Relaxed structures: R-3m PtCoO2(01-12) on P-43m Cu3TaTe4(110)

3 cells of PtCoO2(01-12) on 1 of Cu3TaTe4(110), with [01-1-1] along [001]; the film is strained by −1.1% and −4.1% in the plane and +2.6% along its normal. The learned potential PET-MAD placed the film on the substrate, for up to three pairs of terminations. DFT then relaxed up to 6 Å on each side of the interface, with the rest of the substrate held and the rest of the film rigid, and the same atoms of each slab alone.

The interface (15 Co, 18 Cu, 30 O, 15 Pt, 6 Ta and 24 Te atoms), relaxed in r2SCAN+rVV10:
108
Lattice="5.9073 0 0 0 8.3542 0 0 0 51.2" pbc="T T F"
Te 4.506 0.056 6.785
Cu 3.136 2.038 7.317
Te 1.46 6.197 8.918
Cu 0.011 8.347 8.976
Ta 2.956 8.34 8.977
Te 1.381 2.213 9.059
Te 4.481 4.18 11
Cu 2.976 2.077 11.095
Cu 2.918 6.252 11.056
Te 4.487 8.332 11.148
Te 1.424 2.014 13.163
Cu 0 4.177 13.163
Ta 2.954 4.177 13.163
Te 1.424 6.341 13.163
Te 4.484 0 15.177
Cu 2.954 2.089 15.251
Te 4.484 4.177 15.326
Cu 2.954 6.266 15.251
Cu 0 0 17.34
Ta 2.954 0 17.34
Te 1.424 2.163 17.34
Te 1.424 6.191 17.34
Cu 2.954 2.089 19.428
Te 4.484 4.177 19.354
Cu 2.954 6.266 19.428
Te 4.484 0 19.503
Te 1.424 2.014 21.517
Cu 0 4.177 21.517
Ta 2.954 4.177 21.517
Te 1.424 6.341 21.517
Te 4.484 0 23.531
Cu 2.954 2.089 23.606
Cu 2.954 6.266 23.606
Te 4.484 4.177 23.68
Cu 0 0 25.694
Ta 2.954 0 25.694
Te 1.424 2.163 25.694
Te 1.424 6.191 25.694
Te 4.534 4.146 27.592
Cu 3.026 6.244 27.728
Cu 2.956 2.089 27.781
Te 4.499 0.008 27.854
Cu 0.122 4.138 29.701
Ta 3.081 4.205 29.807
Te 1.454 6.349 29.782
Te 1.606 2.054 29.986
Cu 2.677 5.854 31.899
Te 4.673 4.236 31.959
O 1.719 0.383 33.623
O 1.72 3.144 33.632
O 1.724 5.976 33.614
Co 0.705 1.769 34.246
Co 0.671 4.542 34.213
Co 0.685 7.368 34.244
Pt 3.562 0.374 34.285
Pt 3.567 3.13 34.306
Pt 3.585 5.993 34.336
O 5.465 0.384 34.837
O 5.481 5.962 34.842
O 5.476 3.154 34.853
O 1.198 4.561 36.042
O 1.191 1.772 36.059
O 1.193 7.345 36.063
Co 0.101 0.382 36.644
Co 0.111 3.168 36.644
Co 0.109 5.951 36.641
Pt 3.053 1.783 36.656
Pt 3.052 4.555 36.671
Pt 3.052 7.341 36.682
O 4.924 1.779 37.249
O 4.928 4.558 37.251
O 4.925 7.342 37.255
O 0.655 0.383 38.465
O 0.656 3.167 38.467
O 0.656 5.95 38.465
Pt 2.521 0.382 39.059
Co 5.475 1.774 39.061
Pt 2.521 3.167 39.059
Co 5.475 4.559 39.061
Pt 2.521 5.952 39.059
Co 5.475 7.344 39.061
O 4.388 0.382 39.648
O 4.388 3.167 39.648
O 4.388 5.952 39.648
O 0.122 1.774 40.856
O 0.122 4.558 40.856
O 0.122 7.343 40.856
Pt 1.995 1.772 41.423
Pt 1.995 4.557 41.423
Pt 1.995 7.342 41.423
Co 4.952 0.381 41.466
Co 4.952 3.165 41.466
Co 4.952 5.95 41.466
O 3.864 1.773 42.048
O 3.864 4.558 42.048
O 3.864 7.342 42.048
O 5.502 0.38 43.277
O 5.502 3.164 43.277
O 5.502 5.949 43.277
Pt 1.498 0.381 43.791
Co 4.347 1.77 43.846
Pt 1.498 3.166 43.791
Co 4.347 4.555 43.846
Pt 1.498 5.951 43.791
Co 4.347 7.34 43.846
O 3.325 0.378 44.452
O 3.325 3.163 44.452
O 3.325 5.947 44.452

The slab of P-43m Cu3TaTe4(110) alone (18 Cu, 6 Ta and 24 Te atoms), relaxed in r2SCAN+rVV10:
48
Lattice="5.9073 0 0 0 8.3542 0 0 0 38.4" pbc="T T F"
Te 4.506 0.056 6.557
Cu 3.136 2.038 7.09
Te 1.46 6.197 8.69
Cu 0.011 8.347 8.749
Ta 2.956 8.34 8.749
Te 1.381 2.213 8.832
Te 4.481 4.18 10.773
Cu 2.918 6.252 10.829
Cu 2.976 2.077 10.867
Te 4.487 8.332 10.921
Te 1.424 2.014 12.935
Cu 0 4.177 12.935
Ta 2.954 4.177 12.935
Te 1.424 6.341 12.935
Te 4.484 0 14.949
Cu 2.954 2.089 15.024
Cu 2.954 6.266 15.024
Te 4.484 4.177 15.099
Cu 0 0 17.113
Ta 2.954 0 17.113
Te 1.424 2.163 17.113
Te 1.424 6.191 17.113
Te 4.484 4.177 19.126
Cu 2.954 2.089 19.201
Cu 2.954 6.266 19.201
Te 4.484 0 19.276
Te 1.424 2.014 21.29
Cu 0 4.177 21.29
Ta 2.954 4.177 21.29
Te 1.424 6.341 21.29
Te 4.484 0 23.303
Cu 2.954 2.089 23.378
Cu 2.954 6.266 23.378
Te 4.484 4.177 23.453
Cu 0 0 25.467
Ta 2.954 0 25.467
Te 1.424 2.163 25.467
Te 1.424 6.191 25.467
Te 4.489 4.156 27.476
Cu 2.976 6.252 27.543
Te 4.479 0.008 27.632
Cu 2.919 2.088 27.578
Cu 0.003 4.178 29.648
Ta 2.953 4.165 29.642
Te 1.379 6.385 29.574
Te 1.453 2.029 29.709
Cu 3.107 6.162 31.332
Te 4.497 4.188 31.829

The strained slab of R-3m PtCoO2(01-12) alone (15 Co, 30 O and 15 Pt atoms), relaxed in r2SCAN+rVV10:
60
Lattice="5.9073 0 0 0 8.3542 0 0 0 24" pbc="T T F"
O 1.81 0.387 6.593
O 1.81 3.172 6.593
O 1.81 5.957 6.593
Pt 3.644 0.387 7.247
Co 0.791 1.779 7.194
Pt 3.644 3.172 7.247
Co 0.791 4.564 7.195
Pt 3.644 5.957 7.247
Co 0.791 7.349 7.194
O 5.55 0.387 7.774
O 5.55 3.172 7.773
O 5.55 5.957 7.774
O 1.259 1.779 9.007
O 1.259 4.564 9.007
O 1.259 7.349 9.006
Co 0.17 0.387 9.583
Pt 3.12 1.779 9.614
Co 0.17 3.172 9.583
Pt 3.12 4.564 9.614
Co 0.17 5.957 9.583
Pt 3.12 7.349 9.614
O 4.99 1.779 10.192
O 4.99 4.564 10.192
O 4.99 7.349 10.192
O 0.718 0.387 11.409
O 0.718 3.171 11.409
O 0.718 5.956 11.409
Pt 2.585 0.387 12.001
Co 5.539 1.779 12.002
Pt 2.585 3.172 12.001
Co 5.539 4.564 12.002
Pt 2.585 5.957 12.001
Co 5.539 7.349 12.002
O 4.452 0.387 12.589
O 4.452 3.172 12.589
O 4.452 5.956 12.589
O 0.186 1.778 13.797
O 0.186 4.563 13.797
O 0.186 7.348 13.797
Co 5.015 0.385 14.408
Pt 2.058 1.777 14.365
Co 5.015 3.17 14.408
Pt 2.058 4.562 14.365
Co 5.015 5.955 14.408
Pt 2.058 7.347 14.365
O 3.928 1.778 14.99
O 3.928 4.563 14.99
O 3.928 7.347 14.99
O 5.565 0.384 16.218
O 5.565 3.169 16.218
O 5.565 5.954 16.218
Pt 1.562 0.386 16.733
Pt 1.562 3.171 16.733
Pt 1.562 5.955 16.733
Co 4.41 1.775 16.788
Co 4.41 4.56 16.788
Co 4.41 7.345 16.788
O 3.389 0.383 17.393
O 3.389 3.168 17.393
O 3.389 5.952 17.393
